Relaxed structures from a DFT study of these cases:
- the reaction [C4H9O3P]H* + RuO4 → [C4H9O3P]ORuO2(OH)* at a full inhibitor layer of butylphosphonic acid (bound by BuPO3H2 + OH* → PC4H10O3* + H2O; 3.4 per nm²), less one molecule per cell, on amorphous SiO2 with 4.1 OH per nm²
- RuO4 adsorbed on a full inhibitor layer of butylphosphonic acid (bound by BuPO3H2 + OH* → PC4H10O3* + H2O; 3.4 per nm²), less one molecule per cell, on amorphous SiO2 with 4.1 OH per nm²
- the reaction O-H* + RuO4 → O-RuO3(OH)* at a full inhibitor layer of butylphosphonic acid (bound by BuPO3H2 + OH* → PC4H10O3* + H2O; 3.4 per nm²), less one molecule per cell, on amorphous SiO2 with 4.1 OH per nm²
- the reaction O-H* + RuO4 → O-RuO3(OH)* at a full inhibitor layer of butylphosphonic acid (bound by BuPO3H2 + OH* → PC4H10O3* + H2O; 3.4 per nm²) on amorphous SiO2 with 4.1 OH per nm²
- the reaction [C4H9O3P]H* + RuO4 → [C4H9O3P]ORuO2(OH)* at a full inhibitor layer of butylphosphonic acid (bound by BuPO3H2 + OH* → PC4H10O3* + H2O; 3.4 per nm²) on amorphous SiO2 with 4.1 OH per nm²
- RuO4 adsorbed on a full inhibitor layer of butylphosphonic acid (bound by BuPO3H2 + OH* → PC4H10O3* + H2O; 3.4 per nm²) on amorphous SiO2 with 4.1 OH per nm²

They can include metastable forms and reference structures, such as a clean host or a free molecule. Learned potentials proposed many of the starting structures, and made any amorphous part.

A slab (C20H57O74P5RuSi29), relaxed in r2SCAN+rVV10 with the first 34 atoms held:
186
Lattice="12.0481 0 0 -0.1842 12.0409 0 0 0 30" pbc="T T F"
H 6.495 8.504 6
H 1.397 2.37 6.221
H 5.891 4.253 6.189
H 11.44 11.547 6.236
O 0.269 11.591 6.618
O 0.771 2.226 6.933
O 8.161 3.645 7.092
H 10.633 4.226 7.212
Si 6.606 3.958 7.436
Si 6.571 8.685 7.449
Si 0.771 0.764 7.654
O 7.192 10.182 7.744
H 2.94 4.14 7.884
Si 9.444 3.98 8.027
O 5.941 2.668 8.148
O 7.549 7.546 8.092
O 5.076 8.57 8.086
O 2.237 0.405 8.21
O 6.488 5.182 8.481
O 9.145 0.083 8.704
O 11.695 0.874 8.784
O 9.067 5.368 8.81
O 3.884 10.753 8.875
O 9.703 2.679 8.951
Si 7.654 6.183 8.968
Si 7.948 10.878 9.001
Si 3.326 0.06 9.346
Si 10.2 1.178 9.301
Si 4.285 9.267 9.312
O 8.806 9.659 9.647
O 2.968 8.441 9.835
O 6.863 11.426 10.101
O 5.329 9.28 10.562
O 2.308 11.819 10.685
Si 2.997 4.301 9.332
O 3.006 5.896 9.474
O 4.474 1.163 9.663
Si 5.357 2.521 9.664
O 4.362 3.741 9.991
O 1.778 3.62 10.16
O 7.311 6.473 10.514
Si 2.849 7.029 10.582
O 6.523 2.661 10.797
O 10.334 1.085 10.901
Si 9.202 9.484 11.211
O 1.405 6.807 11.294
O 10.694 10.016 11.426
O 11.725 3.249 11.587
O 4.131 7.04 11.589
Si 1.288 3.319 11.68
O 9.025 7.973 11.743
Si 7.109 11.485 11.713
O 9.05 3.155 11.789
Si 4.987 8.395 11.926
O 7.922 0.876 12.029
Si 10.453 2.322 11.956
Si 7.601 2.45 11.992
Si 7.686 7.08 11.955
Si 2.009 0.317 12.122
O 8.19 10.371 12.097
O 2.003 1.949 12.208
O 0.309 11.878 12.278
O 6.431 7.961 12.518
O 1.672 4.59 12.655
Si 1.129 6.127 12.743
Si 11.472 10.613 12.703
O 5.884 11.313 12.769
O 4.015 9.257 12.893
O 8.038 5.904 12.989
O 0.395 9.392 13.139
O 11.637 6.171 13.294
O 2.723 11.617 13.251
O 10.759 1.732 13.414
O 7.07 2.784 13.498
H 4.617 4.962 13.827
O 1.881 7.157 13.768
O 10.455 11.16 13.843
Si 3.349 10.293 13.951
O 5.135 5.723 14.118
Si 1.124 8.52 14.284
Si 5.908 11.351 14.412
Si 10.301 0.591 14.471
O 9.303 4.168 14.509
Si 8.538 5.566 14.479
O 8.744 0.922 14.699
Si 7.443 1.864 14.803
Si 11.246 6.577 14.836
O 2.268 9.493 14.873
O 7.086 10.363 14.933
O 6.224 0.808 14.974
O 9.632 6.713 14.985
O 4.507 10.776 14.955
O -0.083 7.989 15.24
H 9.738 3.882 15.376
O 7.247 5.701 15.48
P 5.674 5.549 15.604
O 11.197 0.835 15.795
O 11.911 5.504 15.842
H 5.337 7.881 15.863
H 8.71 8.103 15.904
H 3.062 6.874 15.972
O 7.567 2.788 16.126
O 5.216 4.289 16.22
H 11.444 10.31 16.191
P 7.851 10.075 16.306
O 7.94 8.496 16.354
O 9.152 10.756 16.36
O 1.002 3.47 16.529
C 5.143 7.004 16.49
O 10.476 3.598 16.701
H 1.017 10.667 16.825
H 1.002 2.507 16.939
P 11.788 4.292 16.853
C 3.664 6.907 16.884
C -0.054 10.684 17.054
P 11.743 0.379 17.204
H 5.381 3.005 17.317
H 3.448 9.019 17.3
H 3.492 5.956 17.399
H 5.794 7.094 17.364
O 0.909 1.197 17.525
H 5.794 9.853 17.476
H 6.409 11.507 17.475
C 6.696 10.459 17.609
P 7.398 2.492 17.675
H 2.114 8.03 17.847
C 3.208 8.062 17.776
O 5.841 2.312 17.862
H 11.896 8.762 17.964
H 9.687 0.829 18.058
O 8.138 1.295 18.13
H 8.875 4.255 18.112
H 7.198 4.8 18.051
O 10.634 0.575 18.269
C 11.692 9.799 18.26
O 3.62 0.08 18.396
C 7.861 4.029 18.454
C 11.958 5.028 18.476
H 0.887 5.523 18.517
H 10.624 9.855 18.488
O 3.086 2.816 18.64
H 11.193 5.807 18.574
C 7.303 10.279 19.001
H 8.278 10.773 19.031
C 3.799 8.007 19.179
H 4.889 8.096 19.168
H 7.476 9.214 19.198
H 1.52 10.216 19.217
Ru 3.301 1.355 19.45
H 0.499 3.184 19.438
H 10.836 3.519 19.533
C 0.463 10.139 19.498
C 11.823 3.991 19.592
H 3.55 7.063 19.671
H 3.416 8.819 19.801
H 0.17 11.126 19.866
H 6.279 11.943 19.86
C 7.783 3.998 19.979
H 5.418 10.422 20.034
C 6.413 10.879 20.082
H 9.064 5.71 20.187
H 7.356 6.092 20.183
H 6.789 3.672 20.302
H 0.629 8.117 20.263
O 1.93 1.015 20.369
H 8.492 3.259 20.367
O 4.592 1.508 20.521
C 8.091 5.373 20.563
C 0.295 9.103 20.6
H 11.294 9.014 20.896
C -0.027 4.6 20.975
H 0.966 5.062 21.025
H 11.3 5.412 21.123
H 0.871 9.363 21.49
C 7 10.712 21.475
H 7.989 11.173 21.536
H 7.111 9.656 21.735
H 0.557 2.762 21.961
H 10.882 3.106 22.051
C 11.873 3.564 22.079
C 8.092 5.39 22.085
H 6.367 11.178 22.232
H 8.849 4.712 22.483
H 7.124 5.074 22.48
H 8.3 6.389 22.471
H -0.038 4.006 23.067

A slab (C20H57O74P5RuSi29), relaxed in r2SCAN+rVV10 with the first 34 atoms held:
186
Lattice="12.0481 0 0 -0.1842 12.0409 0 0 0 30" pbc="T T F"
H 6.495 8.504 6
H 1.397 2.37 6.221
H 5.891 4.253 6.189
H 11.44 11.547 6.236
O 0.269 11.591 6.618
O 0.771 2.226 6.933
O 8.161 3.645 7.092
H 10.633 4.226 7.212
Si 6.606 3.958 7.436
Si 6.571 8.685 7.449
Si 0.771 0.764 7.654
O 7.192 10.182 7.744
H 2.94 4.14 7.884
Si 9.444 3.98 8.027
O 5.941 2.668 8.148
O 7.549 7.546 8.092
O 5.076 8.57 8.086
O 2.237 0.405 8.21
O 6.488 5.182 8.481
O 9.145 0.083 8.704
O 11.695 0.874 8.784
O 9.067 5.368 8.81
O 3.884 10.753 8.875
O 9.703 2.679 8.951
Si 7.654 6.183 8.968
Si 7.948 10.878 9.001
Si 3.326 0.06 9.346
Si 10.2 1.178 9.301
Si 4.285 9.267 9.312
O 8.806 9.659 9.647
O 2.968 8.441 9.835
O 6.863 11.426 10.101
O 5.329 9.28 10.562
O 2.308 11.819 10.685
Si 2.996 4.304 9.333
O 3.008 5.898 9.477
O 4.474 1.162 9.662
Si 5.352 2.521 9.66
O 4.363 3.743 9.987
O 1.78 3.623 10.161
O 7.311 6.463 10.518
Si 2.849 7.03 10.587
O 6.522 2.657 10.791
O 10.319 1.08 10.902
Si 9.195 9.481 11.214
O 1.406 6.818 11.297
O 10.684 10.013 11.442
O 11.714 3.244 11.559
O 4.127 7.044 11.597
Si 1.277 3.324 11.677
O 9.014 7.972 11.743
Si 7.1 11.48 11.711
O 9.042 3.152 11.792
Si 10.451 2.322 11.948
Si 4.984 8.397 11.925
O 7.909 0.871 12.048
Si 7.598 2.443 11.979
Si 7.684 7.069 11.961
Si 1.998 0.318 12.119
O 8.178 10.365 12.098
O 1.984 1.949 12.208
O 0.301 11.869 12.276
O 6.417 7.938 12.529
O 1.628 4.594 12.655
Si 1.118 6.137 12.744
Si 11.459 10.614 12.72
O 5.864 11.307 12.752
O 4.007 9.263 12.886
O 8.055 5.902 13
O 0.37 9.393 13.174
O 11.619 6.222 13.274
O 2.711 11.618 13.251
O 10.759 1.742 13.409
O 7.045 2.797 13.485
H 5.763 4.175 13.732
O 1.875 7.159 13.777
Si 3.339 10.294 13.947
O 10.441 11.179 13.853
O 5.34 5.022 13.97
Si 1.115 8.515 14.306
Si 5.895 11.351 14.394
Si 10.295 0.613 14.473
O 9.292 4.173 14.548
Si 8.54 5.582 14.505
O 8.739 0.955 14.703
H 4.225 7.162 14.699
Si 7.427 1.87 14.805
Si 11.245 6.577 14.832
O 6.209 0.814 14.941
O 2.265 9.494 14.877
O 7.087 10.379 14.91
O 4.499 10.779 14.948
O 9.632 6.727 15.005
O -0.075 7.974 15.277
H 9.721 3.905 15.423
P 5.656 5.471 15.455
O 7.239 5.72 15.49
H 5.639 7.845 15.512
C 4.864 7.077 15.583
O 11.176 0.87 15.8
O 11.908 5.433 15.751
H 8.67 8.115 15.935
O 7.484 2.822 16.107
P 7.816 10.094 16.306
H 11.309 10.316 16.327
O 7.89 8.513 16.361
O 9.121 10.765 16.38
O 5.226 4.516 16.493
H 0.945 10.76 16.681
O 10.454 3.644 16.783
H 3.511 8.213 16.783
O 0.988 3.588 16.891
P 11.734 4.395 16.944
H 3.24 6.476 16.867
C 4.02 7.245 16.852
C -0.076 10.747 17.076
P 11.697 0.431 17.225
H 0.928 2.563 17.204
H 5.323 3.079 17.403
H 5.714 9.91 17.373
H 6.377 11.546 17.452
O 0.835 1.257 17.593
C 6.624 10.487 17.568
P 7.325 2.492 17.664
O 5.778 2.329 17.868
H 7.6 4.826 17.867
H 9.59 0.83 18.014
O 8.048 1.254 18.043
H 5.628 7.909 18.125
H 0.037 8.868 18.075
C 4.807 7.186 18.157
O 10.546 0.618 18.257
H 5.269 6.201 18.254
C 11.765 5.403 18.426
H 0.603 6.045 18.366
H 10.885 6.057 18.42
C -0.141 9.913 18.355
H 8.947 3.916 18.544
C 7.857 3.976 18.502
H 10.894 9.961 18.765
C 7.156 10.243 18.98
H 1.876 10.321 18.971
H 7.397 9.182 19.109
H 8.088 10.8 19.113
H 8.406 6.603 19.182
H 3.438 8.438 19.286
H 3.123 6.708 19.432
C 3.916 7.458 19.361
C 0.873 10.324 19.415
H 0.611 3.871 19.653
H 10.91 3.921 19.74
C 11.805 4.554 19.697
H 0.693 11.36 19.719
H 6.191 4.394 19.809
C 7.246 4.114 19.901
H 5.193 10.173 19.857
H 5.958 11.751 19.916
C 6.148 10.679 20.037
H 6.934 6.917 20.093
C 7.961 6.554 20.179
H 4.478 7.435 20.297
H 1.059 8.374 20.341
H 7.268 3.148 20.412
C 0.836 9.406 20.628
O 9.493 2.016 20.686
O 0.134 1.38 20.756
C 7.991 5.141 20.75
H 8.508 7.252 20.816
H 9.028 4.81 20.866
H 0.78 5.977 20.936
O 10.106 11.408 20.909
C 11.894 5.404 20.959
H 11.085 6.144 20.958
H 11.896 9.413 21.094
Ru 10.65 0.963 21.311
H 1.566 9.704 21.383
C 6.63 10.383 21.449
H 6.776 9.31 21.596
H 7.588 10.871 21.643
H 7.558 5.148 21.755
H 0.568 3.81 22.24
C 11.831 4.57 22.23
H 5.917 10.73 22.198
H 10.87 4.056 22.313
O 10.639 1.096 22.99
H 11.95 5.187 23.121

A slab (C20H57O74P5RuSi29), relaxed in r2SCAN+rVV10 with the first 34 atoms held:
186
Lattice="12.0481 0 0 -0.1842 12.0409 0 0 0 30" pbc="T T F"
H 6.495 8.504 6
H 1.397 2.37 6.221
H 5.891 4.253 6.189
H 11.44 11.547 6.236
O 0.269 11.591 6.618
O 0.771 2.226 6.933
O 8.161 3.645 7.092
H 10.633 4.226 7.212
Si 6.606 3.958 7.436
Si 6.571 8.685 7.449
Si 0.771 0.764 7.654
O 7.192 10.182 7.744
H 2.94 4.14 7.884
Si 9.444 3.98 8.027
O 5.941 2.668 8.148
O 7.549 7.546 8.092
O 5.076 8.57 8.086
O 2.237 0.405 8.21
O 6.488 5.182 8.481
O 9.145 0.083 8.704
O 11.695 0.874 8.784
O 9.067 5.368 8.81
O 3.884 10.753 8.875
O 9.703 2.679 8.951
Si 7.654 6.183 8.968
Si 7.948 10.878 9.001
Si 3.326 0.06 9.346
Si 10.2 1.178 9.301
Si 4.285 9.267 9.312
O 8.806 9.659 9.647
O 2.968 8.441 9.835
O 6.863 11.426 10.101
O 5.329 9.28 10.562
O 2.308 11.819 10.685
Si 2.996 4.299 9.333
O 3.004 5.895 9.474
O 4.474 1.163 9.663
Si 5.358 2.521 9.665
O 4.362 3.742 9.992
O 1.778 3.617 10.161
O 7.312 6.471 10.515
Si 2.849 7.029 10.581
O 6.524 2.663 10.799
O 10.335 1.084 10.902
Si 9.201 9.484 11.212
O 1.403 6.812 11.29
O 10.693 10.019 11.428
O 11.727 3.246 11.593
O 4.131 7.038 11.588
Si 1.29 3.318 11.682
O 9.029 7.973 11.744
Si 7.107 11.486 11.712
O 9.052 3.155 11.792
Si 4.989 8.393 11.926
O 7.922 0.876 12.027
Si 10.454 2.32 11.958
Si 7.602 2.451 11.993
Si 7.691 7.077 11.955
Si 2.009 0.316 12.123
O 8.187 10.369 12.098
O 2.006 1.948 12.214
O 0.309 11.879 12.282
O 6.433 7.958 12.517
O 1.673 4.593 12.652
Si 1.125 6.128 12.737
Si 11.473 10.613 12.705
O 5.878 11.316 12.766
O 4.017 9.254 12.895
O 8.049 5.899 12.986
O 0.399 9.392 13.137
O 11.632 6.176 13.283
O 2.722 11.613 13.252
O 10.757 1.726 13.417
O 7.075 2.788 13.5
H 4.556 5.034 13.804
O 1.88 7.155 13.765
O 10.456 11.153 13.85
Si 3.35 10.289 13.951
O 5.156 5.735 14.09
Si 1.124 8.518 14.282
Si 5.904 11.352 14.409
Si 10.293 0.585 14.471
O 9.313 4.163 14.521
Si 8.543 5.559 14.478
O 8.734 0.908 14.688
Si 7.441 1.86 14.802
Si 11.248 6.574 14.83
O 2.27 9.487 14.875
O 7.084 10.362 14.925
O 6.217 0.81 14.974
O 9.634 6.708 14.989
O 4.504 10.776 14.956
O -0.087 7.988 15.235
H 9.729 3.894 15.401
O 7.244 5.689 15.47
P 5.672 5.524 15.579
O 11.168 0.832 15.807
O 11.932 5.502 15.823
H 5.325 7.844 15.904
H 8.69 8.1 15.912
H 3.051 6.808 15.984
O 7.587 2.774 16.13
O 5.21 4.246 16.153
H 11.384 10.288 16.201
O 0.954 3.386 16.345
P 7.824 10.07 16.31
O 7.915 8.489 16.356
O 9.124 10.752 16.388
C 5.133 6.951 16.508
H 0.987 2.462 16.812
O 10.464 3.663 16.76
P 11.824 4.27 16.813
H 0.977 10.641 16.788
C 3.654 6.837 16.897
C -0.087 10.662 17.047
P 11.727 0.361 17.208
H 5.371 2.974 17.247
H 3.394 8.942 17.318
H 3.492 5.88 17.404
H 5.782 7.019 17.386
H 5.741 9.853 17.436
O 0.902 1.17 17.513
H 6.367 11.504 17.456
C 6.644 10.453 17.592
P 7.378 2.476 17.676
O 5.816 2.286 17.814
C 3.184 7.979 17.798
H 2.093 7.92 17.887
H 7.18 4.788 17.994
H 11.882 8.744 17.967
H 9.679 0.808 18.077
O 8.115 1.285 18.151
H 8.838 4.228 18.218
O 10.63 0.57 18.285
C 11.692 9.783 18.266
O 3.634 0.11 18.375
C 0.155 4.945 18.427
H 1.198 5.28 18.399
C 7.796 4.018 18.47
H 10.631 9.845 18.527
O 3.055 2.843 18.573
H 11.577 5.831 18.585
C 7.217 10.263 18.998
H 8.199 10.743 19.05
C 3.8 7.939 19.192
H 4.885 8.072 19.165
H 7.369 9.195 19.195
H 1.554 10.181 19.163
H 0.436 2.986 19.315
H 9.122 6.3 19.33
Ru 3.287 1.396 19.405
C 0.503 10.125 19.476
H 10.917 3.693 19.617
C 11.985 3.931 19.552
H 3.595 6.981 19.68
H 3.394 8.73 19.826
H 0.236 11.122 19.84
H 6.207 11.942 19.844
C 7.55 4.001 19.981
H 5.309 10.438 19.983
H 6.766 5.998 20.137
C 6.311 10.874 20.06
H 6.58 3.54 20.195
O 1.918 1.047 20.32
H 0.655 8.109 20.263
C 8.902 6.135 20.388
O 4.566 1.587 20.485
H 8.306 3.372 20.463
C 7.577 5.407 20.581
C 0.35 9.106 20.597
H 1.527 4.574 20.843
H 9.727 5.56 20.817
C 0.438 4.454 20.893
H 8.89 7.113 20.874
H 11.357 9.041 20.926
H 0.031 5.458 21.067
H 0.958 9.366 21.465
C 6.86 10.681 21.466
H 7.352 5.335 21.65
H 7.854 11.126 21.556
H 6.948 9.619 21.712
H 0.464 2.533 21.895
C 0.065 3.537 22.049
H 11.027 3.449 22.138
H 6.216 11.145 22.214
H 0.448 3.913 22.999

A slab (C20H57O70P5Si29), relaxed in r2SCAN+rVV10 with the first 34 atoms held:
181
Lattice="12.0481 0 0 -0.1842 12.0409 0 0 0 30" pbc="T T F"
H 6.495 8.504 6
H 1.397 2.37 6.221
H 5.891 4.253 6.189
H 11.44 11.547 6.236
O 0.269 11.591 6.618
O 0.771 2.226 6.933
O 8.161 3.645 7.092
H 10.633 4.226 7.212
Si 6.606 3.958 7.436
Si 6.571 8.685 7.449
Si 0.771 0.764 7.654
O 7.192 10.182 7.744
H 2.94 4.14 7.884
Si 9.444 3.98 8.027
O 5.941 2.668 8.148
O 7.549 7.546 8.092
O 5.076 8.57 8.086
O 2.237 0.405 8.21
O 6.488 5.182 8.481
O 9.145 0.083 8.704
O 11.695 0.874 8.784
O 9.067 5.368 8.81
O 3.884 10.753 8.875
O 9.703 2.679 8.951
Si 7.654 6.183 8.968
Si 7.948 10.878 9.001
Si 3.326 0.06 9.346
Si 10.2 1.178 9.301
Si 4.285 9.267 9.312
O 8.806 9.659 9.647
O 2.968 8.441 9.835
O 6.863 11.426 10.101
O 5.329 9.28 10.562
O 2.308 11.819 10.685
Si 2.996 4.3 9.332
O 3.01 5.895 9.471
O 4.474 1.163 9.662
Si 5.357 2.52 9.664
O 4.361 3.74 9.991
O 1.777 3.622 10.162
O 7.312 6.471 10.515
Si 2.851 7.028 10.58
O 6.522 2.659 10.798
O 10.332 1.086 10.901
Si 9.201 9.484 11.211
O 1.406 6.807 11.287
O 10.692 10.018 11.426
O 11.724 3.247 11.589
O 4.131 7.039 11.588
Si 1.287 3.32 11.681
O 9.026 7.973 11.743
Si 7.108 11.485 11.713
O 9.046 3.156 11.788
Si 4.989 8.393 11.925
O 7.922 0.876 12.031
Si 10.45 2.322 11.956
Si 7.598 2.45 11.994
Si 7.689 7.077 11.956
Si 2.008 0.317 12.122
O 8.187 10.369 12.098
O 2.003 1.95 12.211
O 0.308 11.879 12.278
O 6.431 7.957 12.518
O 1.668 4.593 12.655
Si 1.125 6.13 12.736
Si 11.469 10.617 12.703
O 5.881 11.314 12.768
O 4.016 9.255 12.892
O 8.046 5.902 12.99
O 0.391 9.396 13.142
O 11.632 6.183 13.28
O 2.722 11.615 13.25
O 10.749 1.731 13.415
O 7.067 2.785 13.5
O 1.878 7.159 13.762
O 10.451 11.164 13.841
H 4.564 4.986 13.853
Si 3.349 10.29 13.948
O 5.153 5.706 14.11
Si 1.121 8.52 14.283
Si 5.905 11.351 14.41
Si 10.291 0.591 14.473
O 9.303 4.159 14.518
Si 8.543 5.56 14.48
O 8.734 0.921 14.703
Si 7.435 1.865 14.807
Si 11.252 6.573 14.829
O 2.268 9.491 14.872
O 7.084 10.364 14.932
O 6.216 0.808 14.974
O 9.638 6.704 14.99
O 4.505 10.774 14.954
O -0.083 7.985 15.242
H 9.749 3.884 15.384
O 7.25 5.702 15.478
P 5.678 5.552 15.604
O 11.183 0.842 15.796
O 11.934 5.483 15.803
H 5.353 7.889 15.85
H 3.069 6.919 15.949
H 8.714 8.094 15.891
O 7.552 2.787 16.132
O 5.215 4.304 16.238
H 11.433 10.313 16.231
O 7.944 8.49 16.338
P 7.864 10.07 16.293
O 9.17 10.742 16.336
C 5.149 7.016 16.477
O 1.025 3.499 16.659
O 10.493 3.611 16.71
H 1.018 10.705 16.809
P 11.796 4.321 16.874
C 3.669 6.927 16.863
H 0.983 2.49 17.041
C -0.045 10.711 17.069
P 11.728 0.4 17.21
H 3.472 9.031 17.316
H 5.366 2.983 17.364
H 3.483 5.97 17.36
H 5.795 7.103 17.356
O 0.88 1.23 17.538
H 5.812 9.872 17.472
H 6.468 11.514 17.502
C 6.728 10.457 17.612
P 7.394 2.506 17.686
H 2.129 8.048 17.846
C 3.222 8.069 17.776
O 5.849 2.311 17.906
H 7.198 4.818 18.048
H -0.1 8.806 18.024
H 9.668 0.854 18.069
O 8.147 1.317 18.146
H 8.877 4.274 18.083
O 10.609 0.564 18.27
C 11.748 9.848 18.303
C 7.87 4.051 18.443
C 11.905 5.141 18.464
H 0.805 5.69 18.49
H 11.098 5.88 18.531
H 10.686 9.902 18.562
C 7.34 10.227 18.994
H 8.32 10.712 19.035
C 3.813 7.98 19.177
H 4.903 8.065 19.168
H 7.507 9.154 19.15
H 1.605 10.26 19.205
H 0.539 3.359 19.473
C 0.553 10.218 19.508
H 10.862 3.615 19.574
C 11.826 4.134 19.613
H 3.561 7.024 19.645
H 3.434 8.776 19.82
H 0.294 11.227 19.844
C 7.819 4.028 19.969
H 5.452 10.369 20.019
H 6.363 11.867 19.953
C 6.46 10.788 20.104
H 9.119 5.728 20.151
H 7.415 6.127 20.187
H 8.527 3.283 20.347
H 6.827 3.715 20.311
H 0.674 8.219 20.34
C 8.152 5.399 20.548
C 0.379 9.226 20.65
C -0.041 4.784 20.979
H 0.928 5.296 21.009
H 11.383 9.178 20.97
H 11.248 5.563 21.119
H 0.982 9.496 21.519
C 7.029 10.499 21.485
H 8.031 10.921 21.589
H 7.103 9.422 21.662
H 0.659 3.013 22.012
H 10.964 3.245 22.092
C 11.923 3.768 22.109
C 8.188 5.409 22.069
H 6.404 10.923 22.273
H 8.944 4.716 22.446
H 7.225 5.108 22.486
H 8.424 6.402 22.457
H -0.018 4.241 23.086

A slab (C20H57O74P5RuSi29), relaxed in r2SCAN+rVV10 with the first 34 atoms held:
186
Lattice="12.0481 0 0 -0.1842 12.0409 0 0 0 30" pbc="T T F"
H 6.495 8.504 6
H 1.397 2.37 6.221
H 5.891 4.253 6.189
H 11.44 11.547 6.236
O 0.269 11.591 6.618
O 0.771 2.226 6.933
O 8.161 3.645 7.092
H 10.633 4.226 7.212
Si 6.606 3.958 7.436
Si 6.571 8.685 7.449
Si 0.771 0.764 7.654
O 7.192 10.182 7.744
H 2.94 4.14 7.884
Si 9.444 3.98 8.027
O 5.941 2.668 8.148
O 7.549 7.546 8.092
O 5.076 8.57 8.086
O 2.237 0.405 8.21
O 6.488 5.182 8.481
O 9.145 0.083 8.704
O 11.695 0.874 8.784
O 9.067 5.368 8.81
O 3.884 10.753 8.875
O 9.703 2.679 8.951
Si 7.654 6.183 8.968
Si 7.948 10.878 9.001
Si 3.326 0.06 9.346
Si 10.2 1.178 9.301
Si 4.285 9.267 9.312
O 8.806 9.659 9.647
O 2.968 8.441 9.835
O 6.863 11.426 10.101
O 5.329 9.28 10.562
O 2.308 11.819 10.685
Si 2.951 4.296 9.342
O 2.982 5.892 9.484
O 4.481 1.155 9.661
Si 5.342 2.527 9.662
O 4.316 3.721 9.986
O 1.713 3.662 10.188
O 7.343 6.455 10.532
Si 2.854 7.032 10.587
O 6.509 2.689 10.791
O 10.25 1.03 10.903
Si 9.248 9.502 11.202
O 1.409 6.851 11.311
O 10.749 10.018 11.401
O 4.143 7.03 11.588
O 11.697 3.107 11.672
Si 1.248 3.309 11.713
Si 7.12 11.469 11.702
O 9.021 3.123 11.812
O 9.021 8.001 11.76
Si 4.967 8.413 11.918
Si 10.385 2.218 12.015
Si 7.539 2.497 12.03
Si 7.676 7.107 11.964
Si 2.034 0.358 12.119
O 8.302 10.462 12.084
O 7.74 0.896 12.161
O 2.077 1.986 12.193
O 0.312 11.982 12.266
O 6.431 8.021 12.49
O 1.535 4.616 12.678
Si 1.054 6.162 12.731
Si 11.483 10.702 12.672
O 5.914 11.023 12.695
O 3.88 9.269 12.769
O 7.934 5.972 13.098
O 0.487 9.512 13.07
O 11.54 6.332 13.209
O 2.732 11.646 13.268
O 10.517 1.624 13.476
O 7.032 2.971 13.511
O 1.818 7.159 13.808
O 10.467 11.197 13.815
Si 3.34 10.28 13.905
Si 1.108 8.596 14.23
Si 5.902 11.272 14.304
H 3.752 6.924 14.417
O 6.117 0.791 14.529
O 4.676 7.216 14.508
Si 10.121 0.518 14.675
Si 8.22 6.084 14.69
Si 11.093 6.81 14.711
Si 7.187 1.969 14.795
O 9.507 7.135 14.812
O 2.289 9.481 14.874
O 4.561 10.631 14.893
O 8.641 1.312 14.971
O 7.16 10.494 15.026
O 11.888 8.165 15.153
O 1.059 2.58 15.286
O 6.948 6.876 15.39
H 1.334 11.689 15.38
O 8.616 4.76 15.479
O 11.547 5.647 15.743
O 11.21 1.009 15.819
H 1.539 3.724 15.755
H 4.276 3.813 15.839
P 5.435 6.681 15.792
O 4.15 2.836 15.921
H 9.543 3.198 15.921
H 8.996 8.526 15.856
O 9.378 11.32 15.904
O 6.652 2.607 16.215
O 1.784 4.709 16.19
O 5.048 5.307 16.158
P 8.156 10.523 16.237
P 0.556 1.545 16.252
C 1.597 0.106 16.368
H 2.638 0.432 16.482
O 8.535 9.045 16.548
H 1.828 7.348 16.806
H 5.56 8.828 16.809
P 5.228 2.231 16.891
O 9.671 3.12 16.889
P 0.576 5.357 16.885
H 4.007 8.063 16.977
O 5.038 0.785 17.111
C 5.083 7.884 17.082
H 1.414 10.162 17.167
O 9.552 6.248 17.498
H -0.069 11.035 17.505
C 1.022 11.142 17.46
H 6.799 12.007 17.454
Ru 8.967 4.675 17.62
C 1.156 6.915 17.552
O 0.395 2.058 17.713
O 7.307 4.812 17.741
H 0.309 7.598 17.653
C 7.34 11.087 17.699
H 0.128 3.033 17.821
H 9.704 0.761 17.943
O 11.931 4.533 17.923
H 6.558 10.359 17.926
H 7.5 7.197 18.085
H 5.219 4.199 18.24
C 5.119 3.132 18.437
H 2.966 3.192 18.433
C 5.405 7.444 18.514
H 5.068 6.41 18.646
C 1.575 11.492 18.838
H 2.661 11.611 18.755
C 9.156 0.621 18.876
H 8.377 1.392 18.889
H 2.5 5.847 18.887
C 1.869 6.743 18.901
C 6.873 7.557 18.904
H 9.056 10.502 18.913
C 8.298 11.294 18.887
H 2.553 7.588 19.028
H 7.147 8.61 19.02
C 3.766 2.827 19.087
H 5.948 2.814 19.08
O 9.428 4.125 19.141
H 1.361 0.416 19.159
H 3.631 1.745 19.16
H 4.805 8.047 19.205
H 1.695 9.464 19.591
H 7.715 11.184 19.807
C 1.249 10.421 19.869
H 10.903 0.074 20.033
H 10.567 1.8 20.02
H 0.323 5.784 20.049
H 0.212 7.534 20.009
H 0.17 10.265 19.952
C 10.1 0.815 20.052
H 6.945 5.746 20.097
C 0.918 6.699 20.092
C 7.196 6.808 20.187
H 1.448 3.6 20.381
H 3.794 4.525 20.411
H 8.256 6.883 20.439
C 3.608 3.446 20.468
H 1.622 10.686 20.86
H 9.576 0.715 21.007
C 2.218 3.182 21.034
H 6.624 7.204 21.03
H 2.031 2.108 21.108
H 4.373 3.04 21.14
C 1.661 6.797 21.417
H 2.395 5.996 21.517
H 2.195 7.748 21.494
H 2.091 3.612 22.029
H 0.978 6.728 22.264
